Relaxed structures from a DFT study of one added water molecule (whole or as two hydroxyls) in amorphous InGaZnO4 of low density (5.53 g/cm³)

They can include metastable forms and reference structures, such as a clean host or a free molecule. Learned potentials proposed many of the starting structures, and made any amorphous part.

A periodic cell (Ga24H2In24O97Zn24), relaxed in r2SCAN:
171
Lattice="12.9385 0 0 0 12.9385 0 0 0 12.9385" pbc="T T T"
O 10.418 4.37 0.065
O 4.798 5.014 0.076
O 9.181 11.636 0.068
O 1.007 8.064 0.219
H 8.143 8.417 0.399
Ga 7.392 11.19 0.42
O 3.986 9.877 0.473
Ga 3.061 0.531 0.599
O 1.244 0.01 0.828
O 5.587 2.101 0.796
O 7.447 5.013 0.836
O 2.188 5.218 0.835
Ga 9.408 0.399 0.959
Zn 0.593 1.782 0.988
O 2.708 2.335 1.225
O 8.576 8.058 1.197
O 12.762 3.442 1.339
O 11.283 0.108 1.373
O 5.573 7.552 1.415
In 12.754 11.425 1.384
Zn 6.148 3.744 1.609
Zn 10.394 8.533 1.581
O 1.648 10.2 1.643
O 4.236 12.607 1.646
In 4.023 6.153 1.69
O 7.717 12.861 1.798
In 10.776 3.592 1.987
O 6.734 10.395 1.98
Ga 0.828 4.817 2.077
O 11.819 9.619 2.188
In 8.3 6.251 2.291
In 0.941 8.225 2.335
In 3.626 10.75 2.385
In 5.841 0.801 2.502
O 9.711 1.862 2.512
O 12.847 6.356 2.496
Ga 6.287 8.77 2.694
O 4.586 4.4 2.825
Ga 3.213 3.083 2.909
O 2.812 7.317 2.883
O 9.148 4.508 3.015
O 10.153 7.183 3.186
Zn 11.019 0.276 3.309
O 6.84 2.676 3.27
Zn 7.72 11.597 3.361
O 1.695 3.95 3.493
O 7.237 7.461 3.608
O 4.244 1.792 3.697
Ga 8.618 2.861 3.704
O 4.792 9.4 3.728
O 12.566 11.743 3.692
O 11.747 4.241 3.757
Ga 11.515 6.082 3.816
Ga 12.066 9.994 4.014
O 0.547 8.854 4.265
O 3.381 11.702 4.251
O 6.179 12.543 4.257
Zn 3.837 7.734 4.408
O 9.606 12.431 4.412
Zn 9.109 8.364 4.452
O 8.107 10.054 4.478
O 1.528 1.201 4.572
Ga 3.245 0.536 4.655
In 0.198 2.907 4.668
In 5.605 3.585 4.745
O 11.758 1.316 4.872
Zn 4.946 10.848 5.119
O 10.747 9.686 5.244
O 9.028 2.556 5.457
O 7.113 4.811 5.468
O 11.98 6.508 5.542
Zn 6.921 6.726 5.46
In 0.225 12.698 5.515
Ga 9.255 10.998 5.553
O 3.772 3.773 5.664
O 5.061 7.034 5.705
Zn 0.645 7.641 5.74
In 10.053 0.854 6.124
O 2.456 6.964 6.146
O 8.611 7.398 6.06
In 6.308 0.312 6.222
Zn 2.595 5.085 6.247
O 3.943 0.784 6.375
O 6.177 2.376 6.505
O 12.893 3.9 6.493
O 1.609 11.526 6.594
O 8.31 12.655 6.688
O 11.456 11.966 6.782
In 8.146 3.771 6.934
Ga 11.743 5.329 6.923
O 5.584 11.356 6.858
Ga 4.039 7.448 7.152
O 0.265 8.799 7.226
O 3.958 9.279 7.259
O 9.171 10.2 7.314
O 0.634 0.96 7.42
In 4.2 2.736 7.442
In 11.433 9.886 7.374
O 10.136 4.762 7.621
Ga 8.847 8.327 7.556
In 2.541 0.052 7.771
Zn 12.52 2.563 7.812
In 1.966 9.925 7.798
O 10.883 1.494 8.002
O 2.562 4.277 8.03
O 12.781 5.939 8.345
O 10.548 8.126 8.288
Zn 8.265 11.61 8.294
Ga 4.946 10.488 8.437
O 8.132 2.432 8.613
O 7.445 8.118 8.702
In 12.244 12.743 8.677
O 4.514 6.69 8.81
O 7.728 5.028 8.854
Zn 0.284 7.704 8.917
O 3.331 11.383 8.943
O 3.315 1.544 8.994
O 5.232 3.733 9.028
Ga 1.112 4.837 9.04
O 12.576 10.704 9.094
O 2.09 8.4 9.193
Zn 6.5 6.503 9.28
O 6.563 11.183 9.333
Ga 9.555 5.063 9.369
O 0.235 3.283 9.587
In 9.651 1.52 9.743
Ga 6.881 3.282 9.663
Zn 3.768 4.786 9.67
O 8.62 12.608 9.945
Ga 3.647 7.954 10.002
O 5.004 9.246 10.004
O 1.008 0.004 10.077
O 2.176 5.781 10.228
Ga 10.496 8.208 10.173
In 7.325 9.359 10.324
In 1.704 1.943 10.444
O 10.104 3.535 10.418
O 11.094 0.14 10.477
O 6.3 1.469 10.483
O 9.916 6.457 10.528
O 12.321 8.385 10.517
O 9.458 9.704 10.484
Ga 6.864 12.622 10.499
Zn 4.449 1.769 10.663
Zn 2.633 11.883 10.726
Ga 12.926 10.108 10.832
O 3.215 3.277 11.075
O 6.319 6.934 11.258
Zn 10.048 11.46 11.296
O 7.171 3.955 11.367
O 1.748 10.317 11.383
In 11.953 3.571 11.504
Zn 12.634 0.034 11.705
O 3.257 0.519 11.703
O 12.665 5.459 11.713
O 3.362 7.736 11.837
O 0.149 1.924 11.982
In 1.535 6.383 12.079
Zn 10.908 6.128 12.242
O 12.123 11.127 12.176
O 6.456 12.362 12.239
Zn 8.819 3.571 12.308
Ga 6.433 5.417 12.257
O 7.078 9.567 12.331
O 8.838 1.627 12.546
In 5.286 8.514 12.494
Zn 6.884 1.365 12.589
H 12.02 8.109 12.748
O 11.068 7.918 12.819
Zn 3.402 3.685 12.904
Ga 2.309 9.385 12.852

A periodic cell (Ga24H2In24O97Zn24), relaxed in HSE06:
171
Lattice="12.9385 0 0 0 12.9385 0 0 0 12.9385" pbc="T T T"
O 10.427 4.36 0.055
O 4.783 5.007 0.081
O 9.163 11.635 0.062
O 1.039 8.04 0.227
H 8.154 8.383 0.387
Ga 7.388 11.168 0.41
O 3.983 9.854 0.488
Ga 3.054 0.517 0.594
O 1.235 0.01 0.832
O 5.599 2.084 0.827
O 2.182 5.21 0.839
O 7.416 5.018 0.861
Ga 9.393 0.383 0.973
Zn 0.618 1.8 0.97
O 8.622 8.004 1.149
O 2.712 2.324 1.223
O 11.253 0.076 1.397
O 12.754 3.439 1.355
O 5.55 7.539 1.423
In 12.746 11.428 1.382
Zn 6.151 3.728 1.636
Zn 10.427 8.511 1.579
O 1.642 10.191 1.636
O 4.228 12.596 1.644
In 4.023 6.126 1.702
O 7.707 12.85 1.811
In 10.769 3.592 1.98
O 6.763 10.359 1.97
Ga 0.823 4.808 2.084
O 11.825 9.637 2.194
In 8.305 6.25 2.282
In 0.97 8.212 2.335
In 3.601 10.753 2.381
In 5.83 0.79 2.513
O 9.718 1.875 2.528
O 12.87 6.357 2.513
Ga 6.261 8.758 2.69
O 4.58 4.386 2.833
Ga 3.212 3.073 2.905
O 2.825 7.297 2.879
O 9.144 4.509 2.998
O 10.161 7.175 3.188
Zn 11.022 0.275 3.325
O 6.839 2.668 3.3
Zn 7.701 11.576 3.361
O 1.688 3.925 3.488
O 7.241 7.459 3.587
O 4.228 1.78 3.698
Ga 8.622 2.871 3.708
O 11.748 4.246 3.739
O 4.779 9.412 3.713
O 12.581 11.747 3.708
Ga 11.528 6.084 3.816
Ga 12.102 9.995 4.011
O 3.366 11.71 4.238
O 0.57 8.845 4.252
O 6.171 12.539 4.257
Zn 3.827 7.748 4.412
Zn 9.104 8.345 4.446
O 9.617 12.444 4.447
O 8.159 10.056 4.462
O 1.509 1.206 4.598
Ga 3.221 0.538 4.661
In 0.18 2.909 4.665
In 5.61 3.569 4.766
O 11.755 1.322 4.886
Zn 4.924 10.865 5.116
O 10.793 9.687 5.25
Zn 6.919 6.716 5.445
O 9.034 2.582 5.463
O 7.098 4.803 5.496
O 11.991 6.496 5.542
Ga 9.322 10.976 5.529
In 0.21 12.704 5.529
O 3.796 3.783 5.686
O 5.065 7.06 5.702
Zn 0.644 7.647 5.746
In 10.037 0.87 6.122
O 2.469 6.971 6.147
O 8.589 7.423 6.066
In 6.312 0.311 6.212
Zn 2.612 5.092 6.263
O 3.918 0.787 6.376
O 6.16 2.356 6.507
O 12.871 3.891 6.485
O 1.593 11.532 6.602
O 8.294 12.726 6.71
O 11.457 11.964 6.789
In 8.155 3.782 6.941
Ga 11.747 5.329 6.928
O 5.576 11.373 6.854
Ga 4.05 7.464 7.147
O 0.275 8.818 7.228
O 3.962 9.293 7.238
O 9.173 10.227 7.292
O 0.626 0.945 7.44
In 4.202 2.725 7.444
In 11.448 9.899 7.38
Ga 8.839 8.362 7.548
O 10.134 4.779 7.628
In 2.532 0.054 7.764
Zn 12.528 2.557 7.809
In 1.988 9.923 7.769
O 10.882 1.493 7.987
O 2.553 4.28 8.036
O 12.798 5.947 8.335
O 10.538 8.163 8.275
Zn 8.255 11.635 8.269
Ga 4.944 10.506 8.427
O 8.132 2.465 8.62
O 7.469 8.137 8.725
In 12.235 12.742 8.678
O 4.517 6.706 8.801
O 7.723 5.038 8.862
Zn 0.296 7.718 8.92
O 3.322 11.389 8.927
O 3.297 1.544 8.984
O 5.222 3.711 9.038
Ga 1.11 4.843 9.051
O 12.53 10.717 9.112
O 2.106 8.416 9.171
Zn 6.51 6.529 9.299
O 6.565 11.204 9.329
Ga 9.545 5.063 9.371
O 0.239 3.285 9.583
In 9.653 1.525 9.702
Ga 6.875 3.293 9.674
Zn 3.762 4.785 9.659
O 8.621 12.631 9.931
Ga 3.657 7.975 9.988
O 5.014 9.26 9.963
O 0.998 0.013 10.082
O 2.175 5.784 10.235
Ga 10.486 8.221 10.151
In 7.314 9.394 10.32
In 1.695 1.942 10.435
O 10.111 3.528 10.409
O 11.086 0.162 10.463
O 6.295 1.473 10.496
O 9.931 6.464 10.51
O 12.306 8.398 10.506
O 9.445 9.705 10.492
Ga 6.874 12.638 10.494
Zn 4.435 1.76 10.644
Zn 2.615 11.88 10.714
Ga 12.91 10.115 10.837
O 3.194 3.264 11.071
O 6.292 6.916 11.276
Zn 10.039 11.473 11.292
O 7.183 3.967 11.371
O 1.731 10.315 11.388
In 11.95 3.571 11.491
Zn 12.621 0.046 11.694
O 3.256 0.507 11.703
O 12.685 5.439 11.703
O 3.369 7.756 11.814
O 0.146 1.939 11.973
In 1.546 6.366 12.085
Zn 10.926 6.123 12.213
O 12.12 11.141 12.178
O 6.467 12.343 12.226
Zn 8.832 3.547 12.297
Ga 6.422 5.404 12.275
O 7.058 9.548 12.321
In 5.281 8.492 12.509
Zn 6.876 1.336 12.608
O 8.822 1.623 12.589
H 12.088 8.067 12.785
Ga 2.314 9.378 12.842
Zn 3.39 3.679 12.897
O 11.139 7.882 12.852

A periodic cell (Ga24H2In24O97Zn24), relaxed in r2SCAN:
171
Lattice="12.9385 0 0 0 12.9385 0 0 0 12.9385" pbc="T T T"
O 4.815 5.041 0.037
O 9.128 11.674 0.012
O 10.446 4.222 0.078
O 1.103 8.074 0.284
Ga 7.291 11.272 0.376
O 4.039 9.902 0.482
Ga 3.09 0.532 0.596
O 9.725 7.181 0.589
O 5.59 2.158 0.813
O 7.465 5.03 0.826
O 2.203 5.215 0.832
O 1.27 0.035 0.853
Ga 9.384 0.44 0.962
Zn 0.661 1.821 0.982
H 9.574 10.656 1.105
O 2.744 2.341 1.222
O 11.241 0.05 1.384
O 12.813 3.454 1.381
O 5.582 7.553 1.384
In 12.816 11.427 1.406
Zn 6.189 3.792 1.631
Zn 10.666 8.398 1.642
O 4.282 12.623 1.642
In 4.036 6.156 1.655
O 1.724 10.242 1.659
O 7.693 12.837 1.785
O 9.51 10.03 1.912
In 10.829 3.55 2.017
H 8.528 9.901 1.981
O 6.91 10.306 1.967
Ga 0.868 4.835 2.108
In 8.581 6.27 2.109
O 12.101 9.489 2.178
In 1.024 8.243 2.383
In 3.64 10.783 2.396
In 5.86 0.842 2.505
O 9.699 1.845 2.512
O 12.9 6.37 2.547
Ga 6.25 8.742 2.674
O 4.606 4.419 2.819
Ga 3.239 3.1 2.901
O 2.865 7.301 2.895
O 9.206 4.508 3
Zn 11.014 0.249 3.312
O 6.859 2.693 3.274
O 10.251 7.23 3.315
O 7.433 7.504 3.4
Zn 7.763 11.646 3.419
O 1.728 3.95 3.52
O 4.257 1.81 3.71
Ga 8.635 2.893 3.705
O 4.822 9.418 3.715
O 12.565 11.724 3.683
O 11.78 4.233 3.796
Ga 11.581 6.077 3.875
Ga 12.136 9.956 4.022
O 0.66 8.886 4.345
O 3.419 11.718 4.268
O 6.197 12.576 4.263
Zn 3.846 7.74 4.426
Zn 9.138 8.432 4.443
O 9.592 12.454 4.429
O 1.538 1.19 4.604
O 8.06 10.09 4.577
Ga 3.264 0.55 4.671
In 0.225 2.905 4.704
In 5.614 3.595 4.749
O 11.769 1.309 4.869
Zn 5.01 10.868 5.107
O 10.78 9.71 5.232
Zn 7.003 6.721 5.292
O 7.14 4.816 5.432
O 9.047 2.58 5.458
In 0.221 12.688 5.523
O 12.069 6.501 5.59
Ga 9.28 11.016 5.577
O 3.794 3.8 5.684
O 5.163 7.1 5.661
Zn 0.702 7.653 5.8
O 8.621 7.418 6.019
In 10.062 0.88 6.132
O 2.543 6.992 6.138
In 6.325 0.335 6.238
Zn 2.619 5.111 6.266
O 3.954 0.8 6.393
O 6.185 2.398 6.511
O 12.91 3.896 6.538
O 1.591 11.514 6.62
O 8.323 12.687 6.712
O 11.461 11.964 6.791
In 8.164 3.802 6.928
O 5.595 11.378 6.862
Ga 11.767 5.337 6.963
Ga 4.145 7.459 7.13
O 0.271 8.79 7.295
O 3.981 9.281 7.261
O 9.194 10.215 7.332
O 0.628 0.952 7.442
In 11.444 9.887 7.38
In 4.205 2.751 7.455
Ga 8.83 8.341 7.518
O 10.143 4.781 7.622
In 2.54 0.054 7.77
Zn 12.523 2.558 7.849
In 1.997 9.902 7.799
O 10.888 1.492 8.015
O 2.568 4.306 8.044
O 10.539 8.11 8.246
Zn 8.261 11.619 8.297
O 12.777 5.963 8.398
Ga 4.955 10.506 8.437
O 8.138 2.453 8.602
O 7.449 8.132 8.685
In 12.238 12.727 8.699
O 7.734 5.042 8.844
O 4.52 6.695 8.804
O 3.325 11.386 8.944
O 3.289 1.559 8.993
O 5.226 3.766 9.028
Ga 1.115 4.845 9.044
Zn 0.263 7.726 9.017
O 2.07 8.418 9.244
O 12.475 10.683 9.173
Zn 6.51 6.514 9.273
O 6.563 11.207 9.33
Ga 9.562 5.072 9.374
O 0.231 3.309 9.621
Ga 6.88 3.304 9.645
In 9.649 1.547 9.748
Zn 3.756 4.793 9.705
Ga 3.655 7.968 9.997
O 5.01 9.253 9.967
O 8.611 12.629 9.951
O 0.982 0.003 10.106
Ga 10.454 8.2 10.105
O 2.142 5.765 10.281
In 7.326 9.358 10.319
O 6.285 1.497 10.44
O 10.115 3.554 10.406
O 11.079 0.156 10.492
In 1.686 1.943 10.463
O 9.921 6.466 10.528
O 9.454 9.704 10.484
Ga 6.846 12.649 10.486
Zn 4.433 1.762 10.648
O 12.235 8.366 10.645
Zn 2.6 11.874 10.728
Ga 12.879 10.093 10.911
O 3.212 3.27 11.077
O 6.355 6.958 11.241
Zn 10.004 11.501 11.228
O 7.176 3.958 11.358
O 1.718 10.321 11.417
In 11.952 3.63 11.538
Zn 12.596 0.055 11.741
O 3.254 0.512 11.698
O 12.546 5.568 11.845
O 3.395 7.752 11.828
O 0.137 1.95 11.998
In 1.482 6.414 12.108
Ga 6.465 5.441 12.247
O 12.107 11.146 12.239
O 6.384 12.461 12.223
Zn 8.815 3.568 12.313
O 6.991 9.701 12.275
Zn 10.777 6.169 12.357
Zn 6.844 1.457 12.544
O 8.802 1.619 12.528
In 5.309 8.524 12.473
Zn 3.442 3.692 12.899
Ga 2.361 9.397 12.866

A periodic cell (Ga24H2In24O97Zn24), relaxed in HSE06:
171
Lattice="12.9385 0 0 0 12.9385 0 0 0 12.9385" pbc="T T T"
O 9.119 11.666 0.009
O 10.45 4.203 0.072
O 4.803 5.032 0.051
O 1.136 8.055 0.285
Ga 7.292 11.251 0.368
O 4.043 9.882 0.493
Ga 3.086 0.524 0.592
O 9.745 7.157 0.611
O 5.608 2.14 0.844
O 2.195 5.209 0.838
O 1.267 0.034 0.859
O 7.44 5.04 0.851
Ga 9.376 0.419 0.981
Zn 0.678 1.832 0.965
H 9.578 10.644 1.085
O 2.749 2.334 1.218
O 11.22 0.015 1.408
O 12.804 3.445 1.395
O 5.563 7.541 1.397
In 12.82 11.425 1.405
O 1.727 10.236 1.649
O 4.278 12.615 1.637
Zn 6.192 3.778 1.655
In 4.037 6.132 1.673
Zn 10.672 8.392 1.662
O 7.686 12.821 1.797
O 9.521 10.021 1.884
In 10.823 3.541 2.011
H 8.545 9.892 1.971
O 6.937 10.275 1.955
Ga 0.862 4.821 2.115
In 8.588 6.257 2.107
O 12.124 9.483 2.181
In 1.045 8.232 2.374
In 3.63 10.784 2.386
In 5.851 0.831 2.516
O 9.707 1.845 2.53
O 12.92 6.366 2.558
Ga 6.25 8.73 2.669
O 4.601 4.405 2.831
Ga 3.24 3.09 2.898
O 2.876 7.288 2.892
O 9.206 4.497 2.986
Zn 11.018 0.239 3.329
O 6.859 2.682 3.305
O 10.26 7.21 3.321
O 7.433 7.486 3.389
Zn 7.749 11.626 3.425
O 1.722 3.921 3.515
O 4.241 1.796 3.71
Ga 8.639 2.893 3.711
O 4.825 9.428 3.697
O 12.579 11.72 3.696
O 11.785 4.231 3.779
Ga 11.599 6.07 3.875
Ga 12.187 9.948 4.019
O 3.406 11.725 4.249
O 0.698 8.872 4.333
O 6.192 12.571 4.262
Zn 3.84 7.762 4.425
Zn 9.132 8.39 4.437
O 9.599 12.451 4.466
O 1.518 1.19 4.627
O 8.116 10.077 4.552
Ga 3.241 0.55 4.674
In 0.208 2.9 4.702
In 5.619 3.582 4.767
O 11.762 1.306 4.885
Zn 4.984 10.882 5.101
O 10.838 9.694 5.235
Zn 6.994 6.713 5.296
O 9.055 2.606 5.464
O 7.125 4.81 5.462
Ga 9.371 10.964 5.532
In 0.207 12.69 5.536
O 12.082 6.484 5.59
O 3.814 3.805 5.703
O 5.162 7.127 5.661
Zn 0.702 7.655 5.805
O 8.6 7.436 6.035
In 10.04 0.89 6.132
O 2.551 6.993 6.142
In 6.321 0.34 6.226
Zn 2.635 5.114 6.279
O 3.93 0.802 6.391
O 6.163 2.385 6.514
O 12.889 3.884 6.529
O 1.58 11.52 6.624
O 11.466 11.955 6.798
O 8.293 12.792 6.751
In 8.172 3.813 6.935
O 5.588 11.393 6.851
Ga 11.77 5.333 6.968
Ga 4.146 7.477 7.127
O 3.973 9.298 7.236
O 0.278 8.805 7.295
O 9.198 10.245 7.298
In 11.461 9.897 7.395
O 0.621 0.937 7.459
In 4.207 2.744 7.457
Ga 8.826 8.377 7.516
O 10.141 4.796 7.631
In 2.532 0.058 7.762
Zn 12.532 2.551 7.848
In 2.006 9.906 7.78
O 10.891 1.487 7.999
O 2.559 4.312 8.051
O 10.53 8.153 8.246
Zn 8.248 11.649 8.261
O 12.79 5.97 8.389
Ga 4.948 10.527 8.417
O 8.14 2.491 8.612
O 7.473 8.154 8.707
In 12.234 12.725 8.7
O 4.521 6.714 8.796
O 7.729 5.056 8.851
O 3.315 11.396 8.928
O 3.273 1.561 8.982
O 5.215 3.747 9.04
Zn 0.271 7.738 9.02
Ga 1.112 4.851 9.055
O 2.084 8.432 9.224
O 12.457 10.697 9.185
Zn 6.52 6.544 9.291
O 6.562 11.238 9.317
Ga 9.552 5.072 9.379
O 0.234 3.312 9.619
In 9.654 1.552 9.704
Ga 6.875 3.321 9.656
Zn 3.748 4.799 9.695
O 5.023 9.272 9.914
O 8.612 12.652 9.936
Ga 3.667 7.996 9.983
O 0.973 0.015 10.111
Ga 10.44 8.218 10.102
O 2.133 5.767 10.294
In 7.306 9.405 10.305
O 10.121 3.545 10.398
O 11.072 0.17 10.474
O 6.282 1.506 10.456
In 1.679 1.944 10.457
O 9.932 6.473 10.515
O 9.434 9.714 10.482
Ga 6.855 12.67 10.476
Zn 4.42 1.761 10.63
O 12.222 8.384 10.637
Zn 2.588 11.877 10.718
Ga 12.875 10.103 10.916
O 3.191 3.264 11.074
Zn 9.98 11.522 11.214
O 6.328 6.941 11.26
O 7.188 3.973 11.363
O 1.715 10.318 11.417
In 11.95 3.631 11.529
Zn 12.585 0.065 11.729
O 3.253 0.508 11.698
O 3.408 7.78 11.804
O 12.552 5.554 11.851
O 0.133 1.963 11.989
In 1.48 6.398 12.117
O 12.12 11.158 12.246
O 6.402 12.442 12.209
Zn 8.826 3.535 12.299
Ga 6.455 5.43 12.267
Zn 10.768 6.153 12.345
O 6.964 9.691 12.259
In 5.311 8.499 12.493
Zn 6.84 1.423 12.565
O 8.791 1.608 12.573
Zn 3.421 3.697 12.891
Ga 2.373 9.39 12.853
